Relaxed structures: I4/mmm Ba2PbO4(110) on P3221 SiO2(10-10)

2 cells of Ba2PbO4(110) on 3 of SiO2(10-10), with [1-1-1] along [1-21-3]; the film is strained by +0.6% and −3.1% in the plane and +1.2% along its normal. The learned potential PET-MAD placed the film on the substrate, for up to three pairs of terminations. DFT then relaxed up to 6 Å on each side of the interface, with the rest of the substrate held and the rest of the film rigid, and the same atoms of each slab alone.

The interface (24 Ba, 138 O, 12 Pb and 45 Si atoms), relaxed in r2SCAN+rVV10:
219
Lattice="4.874 5.3827 0 -9.748 5.3827 0 0 0 53.76" pbc="T T F"
O -5.275 4.505 7.036
O -0.401 4.505 7.036
O -5.275 9.888 7.036
Si -4.905 3.753 8.287
Si -0.031 3.753 8.287
Si -4.905 9.136 8.287
O -0.739 2.419 8.829
O -5.613 7.802 8.829
O -0.739 7.802 8.829
O -3.799 4.196 9.383
O 1.075 4.196 9.383
O -3.799 9.578 9.383
O -7.62 6.56 9.973
O -2.746 6.56 9.973
O 2.128 6.56 9.973
Si -1.279 1.794 10.219
Si -6.153 7.177 10.219
Si -1.279 7.177 10.219
Si -8.588 5.38 10.495
Si -3.714 5.38 10.495
Si 1.16 5.38 10.495
O -0.319 0.599 10.726
O -5.193 5.982 10.726
O -0.319 5.982 10.726
O -1.312 2.972 11.322
O -6.186 8.355 11.322
O -1.312 8.355 11.322
O -8.052 4.76 11.878
O -3.178 4.76 11.878
O 1.696 4.76 11.878
Si -2.255 3.579 12.482
Si 2.619 3.579 12.482
Si -2.255 8.961 12.482
O -3.198 2.396 13.046
O 1.676 2.396 13.046
O -3.198 7.778 13.046
O -6.204 4.193 13.647
O -1.33 4.193 13.647
O 3.544 4.193 13.647
O -0.345 1.19 14.215
O -5.219 6.573 14.215
O -0.345 6.573 14.215
Si 1.132 1.794 14.441
Si -3.742 7.177 14.441
Si 1.132 7.177 14.441
Si -6.179 5.383 14.741
Si -1.305 5.383 14.741
Si 3.569 5.383 14.741
O -7.656 5.987 14.967
O -2.782 5.987 14.967
O 2.092 5.987 14.967
O -3.767 2.984 15.535
O 1.107 2.984 15.535
O -3.767 8.367 15.535
O -5.636 4.779 16.133
O -0.762 4.779 16.133
O 4.112 4.779 16.133
Si -4.701 3.589 16.701
Si 0.173 3.589 16.701
Si -4.701 8.971 16.701
O -0.762 2.398 17.27
O -5.636 7.781 17.27
O -0.762 7.781 17.27
O -3.767 4.193 17.868
O 1.107 4.193 17.868
O -3.767 9.575 17.868
O -7.656 6.573 18.436
O -2.782 6.573 18.436
O 2.092 6.573 18.436
Si -1.305 1.794 18.662
Si -6.179 7.177 18.662
Si -1.305 7.177 18.662
Si -8.616 5.383 18.962
Si -3.742 5.383 18.962
Si 1.132 5.383 18.962
O -0.345 0.604 19.188
O -5.219 5.987 19.188
O -0.345 5.987 19.188
O -1.33 2.984 19.756
O -6.204 8.367 19.756
O -1.33 8.367 19.756
O -8.073 4.779 20.354
O -3.199 4.779 20.354
O 1.675 4.779 20.354
Si -2.264 3.589 20.922
Si 2.61 3.589 20.922
Si -2.264 8.971 20.922
O -3.199 2.398 21.491
O 1.675 2.398 21.491
O -3.199 7.781 21.491
O -6.204 4.193 22.089
O -1.33 4.193 22.089
O 3.544 4.193 22.089
O -0.345 1.19 22.657
O -5.219 6.573 22.657
O -0.345 6.573 22.657
Si 1.132 1.794 22.883
Si -3.742 7.177 22.883
Si 1.132 7.177 22.883
Si -6.157 5.362 23.205
Si -1.298 5.387 23.173
Si 3.568 5.396 23.166
O -7.63 5.996 23.421
O -2.773 5.994 23.405
O 2.084 5.976 23.41
O -3.698 3.051 23.88
O 1.041 2.915 24.034
O -3.866 8.275 24.106
O -0.691 4.819 24.537
O 4.208 4.866 24.525
O -5.624 4.68 24.584
Si -4.64 3.487 25.108
Si 0.108 3.586 25.168
Si -4.71 9.088 25.239
O -0.523 7.528 25.59
O -1.002 2.613 25.815
O -5.867 8.239 26.047
O -3.66 3.919 26.319
O 1.09 4.013 26.357
O -3.731 9.753 26.364
O -4.3 6.378 26.521
O 2.951 5.815 26.721
O -1.765 5.674 26.951
Si -3.299 5.265 27.116
Si -0.758 6.959 27.104
Si -1.143 1.762 27.175
Si -5.593 7.103 27.157
Si 1.711 5.052 27.39
O -6.836 6.067 27.448
O 0.385 1.281 27.585
Si -8.337 5.386 27.593
O 0.591 6.208 27.74
O -1.292 8.101 28.045
O -1.761 2.426 28.517
O -5.104 7.608 28.627
O -3.638 5.181 28.705
O 2.206 4.322 28.754
O -8.486 4.769 29.103
Pb -5.63 9.096 30.049
Pb -2.771 3.832 30.125
Ba -5.905 5.416 30.126
Ba -2.326 7.32 30.089
Ba 0.306 2.204 30.215
O -0.933 4.772 30.424
Ba 1.256 5.994 30.465
O -4.66 2.979 30.571
O -7.042 7.769 30.86
O 3.918 5.383 31.319
O -3.497 5.285 31.64
O -4.284 8.301 31.607
O -2.117 2.612 31.783
Pb -4.003 6.661 33.146
Pb -1.557 1.177 33.206
O 1.379 5.621 33.239
O 0.421 1.981 33.297
Ba 2.733 3.053 33.342
Ba -4.556 3.18 33.291
Ba -1.084 4.715 33.282
O -5.971 5.746 33.257
O -2.011 7.469 33.334
Ba -8.316 4.725 33.352
O -2.179 2.552 34.755
O -3.399 5.241 34.757
O 3.912 5.241 34.757
O -4.616 7.935 34.755
Ba 0.211 1.973 36.3
O -4.756 2.982 36.298
O 2.555 2.982 36.298
Pb -2.789 3.894 36.299
O -8.135 4.811 36.295
O -0.824 4.811 36.295
Ba -5.794 5.818 36.3
Ba 1.517 5.818 36.3
Ba -2.226 7.356 36.3
Pb -5.226 9.277 36.299
O -2.18 2.55 37.84
O -3.397 5.243 37.838
O 3.914 5.243 37.838
O -4.617 7.933 37.84
Pb -1.571 1.203 39.382
O 0.395 2.12 39.378
Ba -4.575 3.126 39.384
Ba 2.736 3.126 39.384
Ba -8.319 4.665 39.383
Ba -1.007 4.665 39.383
O -5.974 5.673 39.382
O 1.337 5.673 39.382
Pb -4.008 6.586 39.382
O -2.042 7.502 39.378
O -2.179 2.552 40.922
O -3.399 5.241 40.923
O 3.912 5.241 40.923
O -4.616 7.935 40.922
Ba 0.198 1.952 42.447
Ba -5.749 5.775 42.443
Ba 1.562 5.775 42.443
Ba -2.239 7.334 42.447
O -4.779 3.028 42.515
O 2.532 3.028 42.515
Pb -2.787 3.891 42.504
O -8.124 4.801 42.511
O -0.813 4.801 42.511
Pb -5.223 9.274 42.504
O -2.093 2.368 43.817
O -4.53 7.751 43.817
O -3.347 5.144 44.181
O 3.964 5.144 44.181
Ba -4.622 3.1 45.461
Ba 2.689 3.1 45.461
Ba -8.278 4.726 45.455
Ba -0.967 4.726 45.455
Pb -1.63 1.342 45.645
O 0.413 1.901 45.577
O -5.839 5.569 45.579
O 1.472 5.569 45.579
Pb -4.067 6.725 45.645
O -2.024 7.283 45.577
O -2.383 3.008 46.68
O -4.82 8.391 46.68

The strained slab of I4/mmm Ba2PbO4(110) alone (24 Ba, 48 O and 12 Pb atoms), relaxed in r2SCAN+rVV10:
84
Lattice="4.874 5.3827 0 -9.748 5.3827 0 0 0 30.72" pbc="T T F"
O -3.597 5.669 6.53
O 3.714 5.669 6.529
Pb -2.856 4.029 7.588
Pb -5.293 9.412 7.588
O -4.633 2.876 7.677
O -8.123 4.59 7.672
O -0.812 4.59 7.671
O -7.07 8.259 7.676
Ba 0.242 2.027 7.751
Ba -5.839 5.789 7.753
Ba 1.472 5.789 7.753
Ba -2.195 7.41 7.751
O -2.139 2.452 9.042
O -4.577 7.835 9.042
O -3.324 5.069 9.39
O 3.986 5.069 9.39
Pb -1.572 1.198 10.708
O 0.399 2.106 10.704
O -6.001 5.719 10.707
O 1.31 5.72 10.707
Pb -4.009 6.58 10.708
O -2.038 7.489 10.704
Ba -4.528 3.075 10.761
Ba 2.783 3.075 10.761
Ba -8.335 4.634 10.756
Ba -1.024 4.634 10.756
O -2.181 2.55 12.275
O -3.401 5.239 12.277
O 3.91 5.239 12.277
O -4.618 7.933 12.275
Ba 0.209 1.971 13.82
O -4.758 2.98 13.819
O 2.553 2.98 13.819
Pb -2.791 3.892 13.819
O -8.136 4.809 13.815
O -0.825 4.809 13.815
Ba -5.795 5.816 13.821
Ba 1.516 5.816 13.821
Ba -2.228 7.354 13.82
Pb -5.228 9.275 13.819
O -2.182 2.548 15.36
O -3.399 5.241 15.359
O 3.912 5.241 15.359
O -4.619 7.931 15.36
Pb -1.573 1.201 16.902
O 0.393 2.118 16.899
Ba -4.577 3.124 16.904
Ba 2.734 3.124 16.904
Ba -8.32 4.663 16.904
Ba -1.009 4.663 16.904
O -5.976 5.671 16.902
O 1.335 5.671 16.902
Pb -4.009 6.584 16.902
O -2.044 7.5 16.899
O -2.181 2.55 18.442
O -3.401 5.239 18.443
O 3.91 5.239 18.443
O -4.618 7.933 18.442
Ba 0.196 1.949 19.967
O -4.78 3.026 20.036
O 2.531 3.026 20.036
Pb -2.788 3.889 20.024
O -8.126 4.799 20.031
O -0.815 4.799 20.031
Ba -5.751 5.773 19.963
Ba 1.56 5.773 19.963
Ba -2.241 7.332 19.967
Pb -5.225 9.272 20.024
O -2.095 2.366 21.337
O -4.532 7.749 21.337
O -3.349 5.142 21.701
O 3.962 5.142 21.701
Ba -4.623 3.098 22.981
Ba 2.688 3.098 22.981
Ba -8.279 4.724 22.975
Ba -0.968 4.724 22.975
O 0.411 1.899 23.098
O -5.841 5.566 23.099
O 1.47 5.566 23.099
O -2.026 7.281 23.098
Pb -1.632 1.34 23.166
Pb -4.069 6.723 23.166
O -2.384 3.006 24.2
O -4.821 8.389 24.2

The interface (24 Ba, 138 O, 12 Pb and 45 Si atoms), relaxed in r2SCAN+rVV10:
219
Lattice="4.874 5.3827 0 -9.748 5.3827 0 0 0 53.76" pbc="T T F"
O -3.89 3.945 7.414
O 0.984 3.945 7.414
O -3.89 9.328 7.414
O -6.995 6.143 7.652
O -2.121 6.143 7.652
O 2.753 6.143 7.652
Si -8.28 5.165 8.203
Si -3.406 5.165 8.203
Si 1.468 5.165 8.203
Si -1.035 1.584 8.421
Si -5.91 6.967 8.421
Si -1.035 6.967 8.421
O 0.406 1.032 8.509
O -4.468 6.415 8.509
O 0.406 6.415 8.509
O -1.316 2.802 9.365
O -6.19 8.185 9.365
O -1.316 8.185 9.365
O -7.778 4.863 9.767
O -2.904 4.863 9.767
O 1.97 4.863 9.767
Si -2.238 3.586 10.463
Si 2.636 3.586 10.463
Si -2.238 8.969 10.463
O -3.248 2.47 11.038
O 1.626 2.47 11.038
O -3.248 7.852 11.038
O -6.176 4.16 11.649
O -1.302 4.16 11.649
O 3.572 4.16 11.649
O -0.342 1.18 12.172
O -5.216 6.563 12.172
O -0.342 6.563 12.172
Si 1.129 1.802 12.417
Si -3.745 7.185 12.417
Si 1.129 7.185 12.417
Si -6.179 5.383 12.718
Si -1.305 5.383 12.718
Si 3.569 5.383 12.718
O -7.656 5.987 12.944
O -2.782 5.987 12.944
O 2.092 5.987 12.944
O -3.767 2.984 13.512
O 1.107 2.984 13.512
O -3.767 8.367 13.512
O -5.636 4.779 14.11
O -0.762 4.779 14.11
O 4.112 4.779 14.11
Si -4.701 3.589 14.678
Si 0.173 3.589 14.678
Si -4.701 8.971 14.678
O -0.762 2.398 15.247
O -5.636 7.781 15.247
O -0.762 7.781 15.247
O -3.767 4.193 15.845
O 1.107 4.193 15.845
O -3.767 9.575 15.845
O -7.656 6.573 16.413
O -2.782 6.573 16.413
O 2.092 6.573 16.413
Si -1.305 1.794 16.639
Si -6.179 7.177 16.639
Si -1.305 7.177 16.639
Si -8.616 5.383 16.939
Si -3.742 5.383 16.939
Si 1.132 5.383 16.939
O -0.345 0.604 17.165
O -5.219 5.987 17.165
O -0.345 5.987 17.165
O -1.33 2.984 17.733
O -6.204 8.367 17.733
O -1.33 8.367 17.733
O -8.073 4.779 18.331
O -3.199 4.779 18.331
O 1.675 4.779 18.331
Si -2.264 3.589 18.899
Si 2.61 3.589 18.899
Si -2.264 8.971 18.899
O -3.199 2.398 19.468
O 1.675 2.398 19.468
O -3.199 7.781 19.468
O -6.204 4.193 20.066
O -1.33 4.193 20.066
O 3.544 4.193 20.066
O -0.345 1.19 20.634
O -5.219 6.573 20.634
O -0.345 6.573 20.634
Si 1.132 1.794 20.86
Si -3.742 7.177 20.86
Si 1.132 7.177 20.86
Si -6.179 5.383 21.16
Si -1.305 5.383 21.16
Si 3.569 5.383 21.16
O -7.656 5.987 21.386
O -2.782 5.987 21.386
O 2.092 5.987 21.386
O -3.767 2.984 21.954
O 1.107 2.984 21.954
O -3.767 8.367 21.954
O -0.763 4.758 22.546
O -5.674 4.738 22.551
O 4.128 4.817 22.556
Si -4.742 3.54 23.109
Si -4.646 9.038 23.115
Si 0.21 3.617 23.156
O -0.75 7.65 23.603
O -5.519 7.782 23.622
O -0.737 2.602 24.006
O 1.265 4.268 24.178
O -3.713 9.716 24.248
O -3.859 4.152 24.31
O -7.579 6.751 24.815
O -2.709 6.432 24.921
O 2.221 6.504 25.012
Si -1.237 7.069 25.033
Si -6.084 7.313 25.048
Si -1.254 1.845 25.343
Si -3.788 5.333 25.409
Si 1.221 5.306 25.405
Si -8.465 5.509 25.36
O -0.273 5.894 25.597
O -5.188 6.099 25.641
O -0.157 0.739 25.764
O -1.175 8.336 26.026
O -5.993 8.652 25.955
O -1.552 2.793 26.642
O -7.752 4.918 26.675
O 1.597 4.534 26.783
O -3.41 4.649 26.827
Si -2.06 8.975 27.216
Si 2.979 3.745 27.304
Si -2.768 3.361 27.607
O -3.132 8.025 27.868
O -7.178 7.739 28.049
O -3.796 2.166 28.075
O 3.686 4.743 28.326
O -5.978 4.234 28.403
O -2.184 3.927 28.994
Ba 0.102 4.872 29.326
Ba -3.993 6.215 29.323
Ba -8.481 4.881 29.487
Pb -5.091 2.812 29.808
Ba -1.619 1.372 29.925
Pb -7.001 8.133 30.126
O 0.612 2.424 30.193
O -1.624 6.775 30.222
O -4.965 8.372 30.501
O -4.883 4.314 31.226
O 2.354 4.519 31.193
O 1.057 7.106 31.199
O -7.056 6.383 31.275
Pb -5.894 5.497 32.822
Pb 1.464 5.594 32.828
O -0.456 4.678 32.883
Ba -1.617 7.383 32.944
O -1.477 1.152 32.977
Ba 0.833 2.117 33.006
Ba -2.872 3.706 32.966
O -7.755 4.443 33.112
O -3.956 6.399 33.052
Ba -5.223 9 33.061
O -5.26 4.195 34.397
O 2.051 4.195 34.397
O -6.476 6.888 34.396
O 0.835 6.888 34.396
Ba -1.649 0.927 35.941
O 0.695 1.935 35.939
Pb -4.65 2.848 35.94
O -2.684 3.764 35.936
Ba -7.654 4.771 35.941
Ba -0.343 4.771 35.941
Ba -4.086 6.309 35.941
O -1.742 7.318 35.939
Pb -7.087 8.231 35.94
O -5.121 9.147 35.936
O -5.258 4.197 37.479
O 2.053 4.197 37.479
O -6.478 6.886 37.48
O 0.833 6.886 37.48
O -1.466 1.073 39.019
Ba 0.875 2.08 39.025
Ba -2.868 3.618 39.024
O -7.835 4.626 39.022
O -0.524 4.626 39.022
Pb -5.868 5.539 39.023
Pb 1.443 5.539 39.023
O -3.903 6.456 39.019
Ba -1.562 7.462 39.025
Ba -5.305 9.001 39.024
O -5.26 4.195 40.564
O 2.051 4.195 40.564
O -6.476 6.888 40.562
O 0.835 6.888 40.562
Pb -4.647 2.845 42.144
Ba -7.61 4.728 42.084
Ba -0.299 4.728 42.084
Ba -4.1 6.288 42.087
Ba 3.211 6.287 42.087
Pb -7.084 8.227 42.144
O 0.672 1.981 42.156
O -2.674 3.755 42.151
O -1.765 7.364 42.156
O -5.111 9.137 42.151
O -6.391 6.704 43.458
O 0.92 6.704 43.458
O -5.207 4.097 43.821
O 2.104 4.097 43.821
Ba 0.829 2.054 45.102
Ba -2.827 3.679 45.095
Ba -1.608 7.437 45.102
Ba -5.264 9.062 45.095
O -1.447 0.854 45.218
O -7.7 4.522 45.22
O -0.389 4.522 45.22
O -3.884 6.237 45.218
Pb -5.928 5.678 45.286
Pb 1.383 5.678 45.286
O -6.68 7.344 46.32
O 0.631 7.344 46.32
